Relaxed structures: P-3m1 La2O3(0001) on Pm-3m LaAlO3(110)

6 cells of La2O3(0001) on 4 of LaAlO3(110), with [11-20] along [001]; the film is strained by +4.7% and −3.8% in the plane and −0.2% along its normal. The learned potential PET-MAD placed the film on the substrate, for up to three pairs of terminations. DFT then relaxed up to 6 Å on each side of the interface, with the rest of the substrate held and the rest of the film rigid, and the same atoms of each slab alone.

The interface (28 Al, 64 La and 138 O atoms), relaxed in r2SCAN+rVV10:
230
Lattice="3.7748 0 0 0 21.3537 0 0 0 50.4" pbc="T T F"
O 1.888 4.324 7.245
O 1.888 9.662 7.245
O 1.888 15 7.245
O 1.888 20.339 7.245
O 0.001 2.528 8.146
O 0.001 7.867 8.146
O 0.001 13.205 8.146
O 0.001 18.544 8.146
La 0.001 5.275 8.21
La 0.001 10.613 8.21
La 0.001 15.952 8.21
La 0.001 21.29 8.21
Al 1.889 2.824 8.319
Al 1.889 8.163 8.319
Al 1.889 13.501 8.319
Al 1.889 18.84 8.319
O 1.889 1.278 9.454
O 1.889 6.617 9.454
O 1.889 11.955 9.454
O 1.889 17.294 9.454
O 1.887 3.895 9.771
O 1.887 9.234 9.771
O 1.887 14.572 9.771
O 1.887 19.91 9.771
O 0 0.019 10.93
Al 1.888 0.004 10.929
Al 1.888 5.342 10.929
O 0 5.357 10.93
O 0 10.696 10.93
Al 1.888 10.68 10.929
O 0 16.034 10.93
Al 1.888 16.019 10.929
La 3.773 2.647 10.955
La 3.773 7.986 10.955
La 3.773 13.324 10.955
La 3.773 18.662 10.955
O 1.888 1.38 12.223
O 1.888 6.718 12.223
O 1.888 12.057 12.223
O 1.888 17.395 12.223
O 1.89 4.064 12.338
O 1.89 9.403 12.338
O 1.89 14.741 12.338
O 1.89 20.079 12.338
La 0 0 13.606
O 0 2.669 13.606
Al 1.887 2.669 13.606
La 0 5.338 13.606
O 0 8.008 13.606
Al 1.887 8.008 13.606
La 0 10.677 13.606
O 0 13.346 13.606
Al 1.887 13.346 13.606
La 0 16.015 13.606
O 0 18.684 13.606
Al 1.887 18.684 13.606
O 1.887 1.335 14.94
O 1.887 4.004 14.94
O 1.887 6.673 14.94
O 1.887 9.342 14.94
O 1.887 12.011 14.94
O 1.887 14.681 14.94
O 1.887 17.35 14.94
O 1.887 20.019 14.94
O 0 0 16.275
Al 1.887 0 16.275
La 0 2.669 16.275
O 0 5.338 16.275
Al 1.887 5.338 16.275
La 0 8.008 16.275
O 0 10.677 16.275
Al 1.887 10.677 16.275
La 0 13.346 16.275
O 0 16.015 16.275
Al 1.887 16.015 16.275
La 0 18.684 16.275
O 1.887 1.335 17.609
O 1.887 4.004 17.609
O 1.887 6.673 17.609
O 1.887 9.342 17.609
O 1.887 12.011 17.609
O 1.887 14.681 17.609
O 1.887 17.35 17.609
O 1.887 20.019 17.609
La 0 0 18.944
O 0 2.669 18.944
Al 1.887 2.669 18.944
La 0 5.338 18.944
O 0 8.008 18.944
Al 1.887 8.008 18.944
La 0 10.677 18.944
O 0 13.346 18.944
Al 1.887 13.346 18.944
La 0 16.015 18.944
O 0 18.684 18.944
Al 1.887 18.684 18.944
O 1.886 9.371 20.239
O 1.884 1.323 20.273
O 1.921 4.003 20.295
O 1.921 6.674 20.298
O 1.889 12.05 20.318
O 1.855 14.694 20.268
O 1.854 17.356 20.28
O 1.891 20.015 20.29
Al 1.889 0 21.61
O 0.066 5.328 21.649
Al 1.951 5.328 21.645
La 0.053 7.977 21.644
O 0.006 10.706 21.572
Al 1.896 10.657 21.591
La 3.728 13.342 21.576
Al 1.824 16.041 21.597
O 3.71 16.029 21.623
La 3.722 18.688 21.646
O 0.001 21.343 21.634
La 0.053 2.682 21.652
O 1.939 1.334 22.941
O 1.94 9.307 22.877
O 1.8 14.715 22.902
O 1.981 4.001 22.992
O 1.987 6.638 22.994
O 1.847 11.953 23.044
O 1.786 17.334 22.969
O 1.833 20.014 22.977
O 3.667 13.288 24.127
Al 1.773 13.445 24.145
La 0.026 0.021 24.213
O 0.119 8.004 24.22
La 0.059 10.611 24.188
O 0.126 2.645 24.291
La 0.133 5.357 24.319
Al 2.011 8.009 24.346
La 3.619 16.009 24.285
O 3.638 18.646 24.289
Al 2.015 2.67 24.365
Al 1.75 18.642 24.355
O 2.124 9.465 25.518
O 2.09 1.26 25.623
O 1.721 14.412 25.646
O 2.047 3.977 25.72
O 1.978 6.749 25.707
O 1.696 17.231 25.656
O 1.655 19.948 25.705
O 0.484 11.394 26.437
La 0.287 2.214 27.027
La 3.457 19.213 27.02
La 0.424 8.947 27.147
La 2.433 12.465 27.319
La 2.199 5.474 27.594
La 1.265 15.87 27.573
O 3.068 14.677 28.05
O 0.338 4.232 28.065
O 2.996 17.491 28.445
O 0.47 7.034 28.541
O 2.3 2.075 28.726
O 2.437 9.761 28.653
O 0.612 20.271 28.869
O 0.938 12.828 29.135
La 2.494 0.095 30.25
La 0.645 3.502 30.35
La 2.579 7.372 30.393
La 0.798 10.815 30.402
La 2.801 14.173 30.399
La 0.71 18.043 30.402
O 2.504 4.964 30.727
O 0.907 15.655 30.748
O 0.619 1.327 31.071
O 0.684 8.503 31.114
O 2.6 19.172 31.103
O 2.683 11.965 31.163
O 2.608 0.068 32.851
O 0.721 3.627 32.851
O 2.608 7.186 32.851
O 0.721 10.745 32.851
O 2.608 14.304 32.851
O 0.721 17.863 32.851
La 0.723 1.347 33.5
La 2.611 4.906 33.5
La 0.723 8.465 33.5
La 2.611 12.024 33.5
La 0.723 15.583 33.5
La 2.611 19.142 33.5
O 2.609 2.47 34.99
O 0.721 6.029 34.99
O 2.609 9.588 34.99
O 0.721 13.147 34.99
O 2.609 16.706 34.99
O 0.721 20.265 34.99
La 2.61 0.025 36.484
La 0.723 3.584 36.484
La 2.61 7.143 36.484
La 0.723 10.702 36.484
La 2.61 14.261 36.484
La 0.723 17.82 36.484
O 0.724 1.306 37.134
O 2.611 4.865 37.134
O 0.724 8.424 37.134
O 2.611 11.983 37.134
O 0.724 15.542 37.134
O 2.611 19.101 37.134
O 2.612 0.009 38.898
O 0.724 3.568 38.898
O 2.612 7.127 38.898
O 0.724 10.686 38.898
O 2.612 14.245 38.898
O 0.724 17.804 38.898
La 0.724 1.28 39.566
La 2.611 4.839 39.566
La 0.724 8.398 39.566
La 2.611 11.957 39.566
La 0.724 15.516 39.566
La 2.611 19.075 39.566
O 2.614 2.36 41.052
O 0.727 5.919 41.052
O 2.614 9.478 41.052
O 0.727 13.037 41.052
O 2.614 16.596 41.052
O 0.727 20.155 41.052
La 0.721 3.257 42.618
La 2.608 6.816 42.618
La 0.721 10.375 42.618
La 2.608 13.934 42.618
La 0.721 17.493 42.618
La 2.608 21.052 42.618
O 0.725 0.996 43.217
O 2.612 4.554 43.217
O 0.725 8.113 43.217
O 2.612 11.672 43.217
O 0.725 15.231 43.217
O 2.612 18.79 43.217

The strained slab of P-3m1 La2O3(0001) alone (36 La and 54 O atoms), relaxed in r2SCAN+rVV10:
90
Lattice="3.7748 0 0 0 21.3537 0 0 0 30.24" pbc="T T F"
O 0.726 3.943 6.844
O 0.726 11.062 6.843
O 0.727 18.18 6.844
O 2.614 0.428 7.277
O 2.614 7.546 7.275
O 2.614 14.664 7.276
La 0.728 1.764 7.639
La 2.615 5.132 7.607
La 0.728 8.882 7.638
La 2.614 12.25 7.607
La 0.728 16 7.639
La 2.615 19.367 7.608
O 2.612 2.931 9.016
O 2.612 10.049 9.014
O 2.612 17.168 9.015
O 0.725 5.922 9.248
O 0.725 13.039 9.249
O 0.725 20.157 9.249
La 2.614 0.037 10.617
La 0.726 3.735 10.646
La 2.613 7.155 10.616
La 0.726 10.852 10.646
La 2.614 14.272 10.616
La 0.726 17.971 10.646
O 0.726 1.357 11.17
O 0.726 8.475 11.169
O 0.726 15.593 11.169
O 2.613 4.955 11.373
O 2.613 12.073 11.373
O 2.613 19.191 11.373
O 2.613 0.075 13.08
O 0.725 3.634 13.08
O 2.613 7.193 13.08
O 0.725 10.752 13.08
O 2.613 14.311 13.08
O 0.725 17.87 13.08
La 0.728 1.354 13.729
La 2.615 4.913 13.729
La 0.728 8.472 13.729
La 2.615 12.031 13.729
La 0.728 15.59 13.729
La 2.615 19.149 13.729
O 2.613 2.478 15.219
O 0.726 6.036 15.219
O 2.613 9.595 15.219
O 0.726 13.154 15.219
O 2.613 16.713 15.219
O 0.726 20.272 15.219
La 2.615 0.033 16.712
La 0.727 3.591 16.712
La 2.615 7.15 16.712
La 0.727 10.709 16.712
La 2.615 14.268 16.712
La 0.727 17.827 16.712
O 0.728 1.314 17.363
O 2.616 4.873 17.363
O 0.728 8.431 17.363
O 2.616 11.991 17.363
O 0.728 15.549 17.363
O 2.616 19.108 17.363
O 2.616 0.016 19.127
O 0.729 3.575 19.127
O 2.616 7.134 19.127
O 0.729 10.693 19.127
O 2.616 14.252 19.127
O 0.729 17.811 19.127
La 0.728 1.287 19.795
La 2.615 4.846 19.795
La 0.728 8.405 19.795
La 2.615 11.964 19.795
La 0.728 15.523 19.795
La 2.615 19.082 19.795
O 2.619 2.367 21.28
O 0.731 5.926 21.28
O 2.619 9.485 21.28
O 0.731 13.044 21.28
O 2.619 16.603 21.28
O 0.731 20.162 21.28
La 0.725 3.264 22.846
La 2.612 6.824 22.846
La 0.725 10.382 22.846
La 2.612 13.941 22.846
La 0.725 17.5 22.846
La 2.612 21.059 22.846
O 0.729 1.003 23.445
O 2.616 4.562 23.445
O 0.729 8.12 23.445
O 2.616 11.68 23.445
O 0.729 15.238 23.445
O 2.616 18.797 23.445
